Relaxed structures: Cr(110) on ZnO(10−10) (wurtzite structure)

The metal film is strained to fit the substrate, and the learned potential PET-MAD placed it. DFT then relaxed the substrate's upper half and the film's two nearest planes, with the rest of the film rigid.

The substrate's slab alone (36 O and 36 Zn atoms), relaxed in r2SCAN+rVV10:
72
Lattice="3.2252 5.1955 0 -12.9007 10.391 0 0 0 25.4638" pbc="T T F"
O 0 1.986 5.5
O -6.45 7.181 5.5
O -3.225 7.181 5.5
O 0 7.181 5.5
O -9.675 12.377 5.5
O -6.45 12.377 5.5
Zn -0.003 0.167 5.77
Zn -6.453 5.362 5.77
Zn -3.228 5.362 5.77
Zn -0.003 5.362 5.77
Zn -9.678 10.558 5.77
Zn -6.453 10.558 5.77
Zn -1.612 2.583 6.318
Zn -8.062 7.779 6.318
Zn -4.837 7.779 6.318
Zn -1.612 7.779 6.318
Zn -11.287 12.974 6.318
Zn -8.062 12.974 6.318
O -4.84 4.55 6.381
O -1.615 4.55 6.381
O 1.61 4.55 6.381
O -11.291 9.746 6.381
O -8.066 9.746 6.381
O -4.84 9.746 6.381
O -1.613 1.973 8.28
Zn -4.838 5.197 8.28
Zn -1.613 5.197 8.28
Zn 1.613 5.197 8.28
O -8.063 7.169 8.28
O -4.838 7.169 8.28
O -1.613 7.169 8.28
Zn -11.288 10.393 8.28
Zn -8.063 10.393 8.28
Zn -4.838 10.393 8.28
O -11.288 12.364 8.28
O -8.063 12.364 8.28
Zn -3.226 2.618 9.129
Zn -0.001 2.618 9.129
Zn -9.677 7.813 9.129
Zn -6.451 7.813 9.129
Zn -3.226 7.813 9.129
Zn -9.677 13.009 9.129
O -3.226 4.583 9.18
O -0.001 4.583 9.18
O -9.676 9.778 9.18
O -6.451 9.778 9.18
O -3.226 9.779 9.18
O -9.676 14.974 9.18
O 0 1.987 11.044
O -6.45 7.182 11.044
O -3.225 7.182 11.044
O 0 7.182 11.044
O -9.675 12.378 11.044
O -6.45 12.378 11.044
Zn -0.001 0.02 11.136
Zn -6.451 5.216 11.136
Zn -3.226 5.216 11.136
Zn -0.001 5.216 11.136
Zn -9.676 10.411 11.136
Zn -6.451 10.411 11.136
Zn -1.612 2.797 11.658
Zn 1.613 2.797 11.658
Zn -8.063 7.993 11.658
Zn -4.838 7.993 11.658
Zn -1.612 7.993 11.658
Zn -8.063 13.188 11.658
O -4.838 4.617 11.955
O -1.613 4.617 11.955
O 1.612 4.617 11.955
O -11.289 9.812 11.955
O -8.064 9.812 11.955
O -4.838 9.812 11.955

The strained film alone (64 Cr atoms), relaxed in r2SCAN+rVV10:
64
Lattice="3.2252 5.1955 0 -12.9007 10.391 0 0 0 25.4638" pbc="T T F"
Cr 0.059 0.365 14.264
Cr -0.949 2.638 14.264
Cr 1.671 2.963 14.264
Cr -4.578 4.586 14.264
Cr -1.957 4.911 14.264
Cr 0.663 5.236 14.264
Cr -5.586 6.859 14.264
Cr -2.965 7.184 14.264
Cr -0.345 7.509 14.264
Cr -9.214 8.808 14.264
Cr -6.593 9.132 14.264
Cr -3.973 9.457 14.264
Cr -10.222 11.081 14.264
Cr -7.601 11.405 14.264
Cr -4.981 11.73 14.264
Cr -8.609 13.678 14.264
Cr 0.865 1.664 16.351
Cr -2.763 3.612 16.351
Cr -0.143 3.937 16.351
Cr 2.477 4.262 16.351
Cr -6.392 5.56 16.351
Cr -3.771 5.885 16.351
Cr -1.151 6.21 16.351
Cr 1.47 6.535 16.351
Cr -7.4 7.834 16.351
Cr -4.779 8.158 16.351
Cr -2.159 8.483 16.351
Cr -11.028 9.782 16.351
Cr -8.407 10.107 16.351
Cr -5.787 10.431 16.351
Cr -9.415 12.38 16.351
Cr -6.795 12.704 16.351
Cr 0.059 0.365 18.442
Cr -0.949 2.638 18.442
Cr 1.671 2.963 18.442
Cr -4.578 4.586 18.442
Cr -1.957 4.911 18.442
Cr 0.663 5.236 18.442
Cr -5.585 6.859 18.442
Cr -2.965 7.184 18.442
Cr -0.345 7.509 18.442
Cr -9.214 8.808 18.442
Cr -6.593 9.132 18.442
Cr -3.973 9.457 18.442
Cr -10.222 11.081 18.442
Cr -7.601 11.405 18.442
Cr -4.981 11.73 18.442
Cr -8.609 13.678 18.442
Cr 0.865 1.664 20.525
Cr -2.763 3.612 20.525
Cr -0.143 3.937 20.525
Cr 2.477 4.262 20.525
Cr -6.392 5.56 20.525
Cr -3.771 5.885 20.525
Cr -1.151 6.21 20.525
Cr 1.47 6.535 20.525
Cr -7.4 7.834 20.525
Cr -4.779 8.158 20.525
Cr -2.159 8.483 20.525
Cr -11.028 9.782 20.525
Cr -8.407 10.107 20.525
Cr -5.787 10.431 20.525
Cr -9.415 12.38 20.525
Cr -6.795 12.704 20.525
